Relaxed structures: R-3m LiPb(11-20) on P6/mmm BaAg5(11-21)

6 cells of LiPb(11-20) on 2 of BaAg5(11-21), with [1-102] along [1-100]; the film is strained by +2.2% and +1.1% in the plane and −1.8% along its normal. The learned potential PET-MAD placed the film on the substrate, for up to three pairs of terminations. DFT then relaxed up to 6 Å on each side of the interface, with the rest of the substrate held and the rest of the film rigid, and the same atoms of each slab alone.

The interface (50 Ag, 10 Ba, 30 Li and 30 Pb atoms), relaxed in r2SCAN+rVV10:
120
Lattice="6.8911 7.369 0 -7.8801 7.369 0 0 0 35.84" pbc="T T F"
Ag 0.404 6.526 6.507
Ag -0.091 13.895 6.507
Ba 2.898 4.193 7.101
Ba 2.404 11.562 7.101
Ag 0.523 1.746 7.39
Ag -0.795 4.251 7.44
Ag -2.204 6.731 7.388
Ag 5.182 6.731 7.388
Ag -4.792 7.875 7.44
Ag 2.594 7.875 7.44
Ag 0.028 9.115 7.39
Ag -1.29 11.62 7.44
Ag -2.527 9.267 8.544
Ag 4.859 9.267 8.544
Ag 0.277 3.178 9.827
Ag -2.326 4.393 9.809
Ag -3.646 6.88 9.829
Ba 0.038 6.87 9.824
Ag 3.739 6.88 9.829
Ag -5.033 9.398 9.807
Ag 2.353 9.398 9.807
Ag -0.217 10.547 9.827
Ag -2.82 11.762 9.809
Ba -0.456 14.239 9.824
Ag 2.535 4.533 11.02
Ag 2.041 11.902 11.02
Ba -2.297 2.148 12.252
Ag 1.396 2.148 12.252
Ag 0 4.604 12.252
Ag -2.544 5.833 12.252
Ag 4.841 5.833 12.252
Ag -5.089 7.061 12.252
Ag 2.297 7.061 12.252
Ba -2.791 9.517 12.252
Ag 0.901 9.517 12.252
Ag -0.494 11.973 12.252
Ag -7.66 7.163 13.441
Ag -0.271 7.161 13.429
Ag 0.034 2.391 14.692
Ba -5.126 4.792 14.723
Ag -1.446 4.788 14.683
Ag -2.859 7.235 14.666
Ag 4.51 7.187 14.669
Ag -5.334 8.505 14.72
Ag 2.021 8.5 14.677
Ag -0.522 9.74 14.663
Ag -1.965 12.119 14.726
Ba 2.306 4.751 14.783
Ag -2.553 2.4 15.761
Ag -3.067 9.765 15.99
Ba -0.395 7.287 16.859
Ba -0.919 14.653 16.864
Ag -2.903 4.829 17.146
Ag 1.871 9.929 17.147
Ag 2.196 2.441 17.223
Ag -0.35 3.674 17.18
Ag 4.574 4.987 17.246
Ag -4.078 7.386 17.23
Ag 3.241 7.483 17.151
Ag -0.765 10.931 17.226
Pb 1.458 12.407 18.848
Pb 4.229 9.803 19.156
Pb -2.177 8.891 19.388
Pb 3.319 3.732 19.524
Li 0.404 2.955 19.664
Li -2.382 5.723 19.651
Pb 0.84 5.928 19.661
Li 3.792 6.705 19.661
Li -5.122 8.064 19.71
Li 1.024 9.25 19.66
Li -1.561 11.864 19.709
Pb 6.659 7.465 20.08
Li 2.781 11.143 21.741
Li -0.696 7.473 21.91
Li 0.41 13.334 21.929
Pb -0.997 4.435 21.992
Pb -3.633 6.867 22.032
Pb 2.319 7.981 22.019
Li -3.29 9.9 22.006
Pb -0.278 10.434 22.023
Li 2.063 4.885 22.078
Li 5.215 8.868 22.066
Pb 1.499 1.783 22.168
Pb 5.101 5.657 22.165
Li 0.234 3.1 24.476
Pb 3.27 3.714 24.476
Li -2.393 5.556 24.476
Pb 0.643 6.17 24.476
Li 3.679 6.785 24.476
Pb 6.715 7.399 24.476
Li -5.02 8.013 24.476
Pb -1.983 8.627 24.476
Li 1.053 9.241 24.476
Pb 4.089 9.855 24.476
Li -1.574 11.697 24.476
Pb 1.462 12.311 24.476
Li 1.956 4.949 26.884
Li -0.67 7.405 26.884
Li 5.402 8.634 26.884
Li -3.297 9.862 26.884
Li 2.775 11.09 26.884
Li 0.149 13.546 26.884
Pb 1.548 1.877 26.965
Pb -1.079 4.333 26.965
Pb 4.993 5.561 26.965
Pb -3.706 6.789 26.965
Pb 2.367 8.017 26.965
Pb -0.26 10.474 26.965
Li 0.231 3.108 29.371
Pb 3.266 3.722 29.376
Li -2.395 5.564 29.371
Pb 0.639 6.178 29.376
Li 3.677 6.792 29.371
Pb 6.711 7.406 29.376
Li -5.022 8.02 29.371
Pb -1.988 8.635 29.376
Li 1.05 9.249 29.371
Pb 4.084 9.863 29.376
Li -1.577 11.705 29.371
Pb 1.458 12.319 29.376

The strained slab of R-3m LiPb(11-20) alone (30 Li and 30 Pb atoms), relaxed in r2SCAN+rVV10:
60
Lattice="6.8911 7.369 0 -7.8801 7.369 0 0 0 23.04" pbc="T T F"
Li 0.176 3.047 6.591
Pb 3.223 3.656 6.594
Li -2.447 5.493 6.583
Pb 0.586 6.118 6.593
Li 3.618 6.723 6.592
Pb 6.665 7.342 6.595
Li -5.068 7.958 6.586
Pb -2.032 8.565 6.586
Li 1.002 9.184 6.59
Pb 4.038 9.793 6.591
Li -1.619 11.634 6.583
Pb 1.412 12.255 6.591
Pb 1.685 2.017 8.98
Pb -0.942 4.474 8.984
Pb 5.132 5.696 8.979
Pb -3.567 6.928 8.98
Pb 2.505 8.156 8.984
Pb -0.119 10.615 8.983
Li -1.338 1.414 9.089
Li -3.961 3.874 9.087
Li 2.11 5.103 9.087
Li -6.581 6.331 9.09
Li -0.519 7.564 9.09
Li -3.138 10.01 9.087
Li 0.25 3.105 11.526
Pb 3.286 3.72 11.526
Li -2.377 5.562 11.526
Pb 0.66 6.176 11.526
Li 3.696 6.79 11.526
Pb 6.732 7.404 11.526
Li -5.003 8.018 11.526
Pb -1.967 8.632 11.526
Li 1.069 9.246 11.526
Pb 4.105 9.86 11.526
Li -1.558 11.703 11.526
Pb 1.478 12.317 11.526
Li 1.973 4.955 13.934
Li -0.654 7.411 13.934
Li 5.418 8.639 13.934
Li -3.281 9.867 13.934
Li 2.792 11.095 13.934
Li 0.165 13.552 13.934
Pb 1.564 1.882 14.014
Pb -1.063 4.338 14.014
Pb 5.01 5.566 14.014
Pb -3.689 6.795 14.014
Pb 2.383 8.023 14.014
Pb -0.244 10.479 14.014
Li 0.248 3.113 16.42
Pb 3.282 3.728 16.425
Li -2.379 5.57 16.42
Pb 0.655 6.184 16.425
Li 3.693 6.798 16.42
Pb 6.727 7.412 16.425
Li -5.006 8.026 16.42
Pb -1.972 8.64 16.425
Li 1.066 9.254 16.42
Pb 4.101 9.868 16.425
Li -1.56 11.71 16.42
Pb 1.474 12.325 16.425

The interface (50 Ag, 10 Ba, 30 Li and 30 Pb atoms), relaxed in r2SCAN+rVV10:
120
Lattice="6.8911 7.369 0 -7.8801 7.369 0 0 0 35.84" pbc="T T F"
Ba -2.299 9.052 6.654
Ba 5.087 9.052 6.654
Ag 0.673 4.143 6.821
Ag -4.585 6.421 6.823
Ag 2.801 6.421 6.823
Ag 0.179 11.512 6.821
Ag -2.025 5.323 6.9
Ag -5.941 9.03 6.9
Ag 1.445 9.03 6.9
Ag -2.519 12.692 6.9
Ag 0.287 6.636 8.03
Ag -0.208 14.005 8.03
Ag 0.469 1.773 9.276
Ag -0.865 4.26 9.253
Ba 2.823 4.265 9.268
Ag -2.231 6.783 9.276
Ag 5.154 6.783 9.276
Ag -4.802 7.947 9.25
Ag 2.584 7.947 9.25
Ag -0.025 9.142 9.276
Ag -1.36 11.629 9.253
Ba 2.328 11.634 9.268
Ag -2.563 9.3 10.454
Ag 4.823 9.3 10.454
Ag 0.247 3.222 11.7
Ag -2.297 4.45 11.7
Ba -7.386 6.907 11.7
Ag -3.693 6.907 11.7
Ba 0 6.907 11.7
Ag 3.693 6.907 11.7
Ag -5.089 9.363 11.7
Ag 2.297 9.363 11.7
Ag -0.247 10.591 11.7
Ag -2.792 11.819 11.7
Ag 2.542 4.53 12.921
Ag -4.879 4.564 12.913
Ba -2.281 2.137 14.123
Ag 0.002 4.644 14.093
Ag -2.58 5.859 14.112
Ag 2.26 7.059 14.094
Ba -2.814 9.539 14.14
Ag 0.874 9.553 14.112
Ag 1.359 2.186 14.215
Ag 4.802 5.869 14.213
Ag -5.106 7.113 14.165
Ag -0.548 11.988 14.165
Ag -0.276 7.168 15.348
Ag -7.647 7.153 15.395
Ag -1.421 4.784 16.442
Ag 2.024 8.47 16.444
Ba -5.132 4.801 16.599
Ag -2.784 7.244 16.568
Ag -0.521 9.666 16.567
Ba 2.246 4.809 16.658
Ag -5.419 8.49 16.653
Ag -1.944 12.211 16.654
Ag -0.165 2.2 16.779
Ag 4.686 7.393 16.771
Ag -2.829 2.652 17.596
Ag -3.081 9.792 17.565
Li -7.461 6.989 18.606
Li -0.798 7.663 18.668
Pb -4.131 7.317 19.239
Pb -0.669 11.018 19.236
Pb 1.283 2.387 19.343
Pb -1.326 4.686 19.291
Pb 4.604 5.954 19.343
Pb 2.135 8.398 19.292
Li -1.672 1.582 19.627
Li -4.224 3.974 19.782
Li -3.859 10.539 19.839
Li 1.619 5.415 19.905
Pb -2.171 8.996 21.539
Pb -0.338 0.378 21.763
Pb -5.775 5.454 21.762
Li -2.755 5.958 21.79
Li -5.216 8.524 21.843
Li 0.822 9.775 21.797
Li -1.906 12.07 21.837
Li -0.041 3.546 21.873
Pb 0.24 6.734 21.908
Li 3.402 7.239 21.871
Pb -3.006 2.874 22.005
Pb 2.957 4.201 22.119
Li -1.79 1.695 24.306
Pb 1.246 2.309 24.306
Li -4.417 4.151 24.306
Pb -1.381 4.765 24.306
Li 1.655 5.379 24.306
Pb 4.691 5.993 24.306
Li -7.044 6.607 24.306
Pb -4.008 7.221 24.306
Li -0.972 7.836 24.306
Pb 2.064 8.45 24.306
Li -3.598 10.292 24.306
Pb -0.562 10.906 24.306
Li -0.068 3.544 26.714
Li -2.695 6 26.714
Li 3.378 7.228 26.714
Li -5.321 8.457 26.714
Li 0.751 9.685 26.714
Li -1.876 12.141 26.714
Pb -0.476 0.471 26.794
Pb -3.103 2.928 26.794
Pb 2.969 4.156 26.794
Pb -5.73 5.384 26.794
Pb 0.342 6.612 26.794
Pb -2.284 9.069 26.794
Li -1.793 1.703 29.2
Pb 1.241 2.317 29.205
Li -4.42 4.159 29.2
Pb -1.385 4.773 29.205
Li 1.653 5.387 29.2
Pb 4.687 6.001 29.205
Li -7.046 6.615 29.2
Pb -4.012 7.229 29.205
Li -0.974 7.843 29.2
Pb 2.06 8.458 29.205
Li -3.601 10.3 29.2
Pb -0.567 10.914 29.205
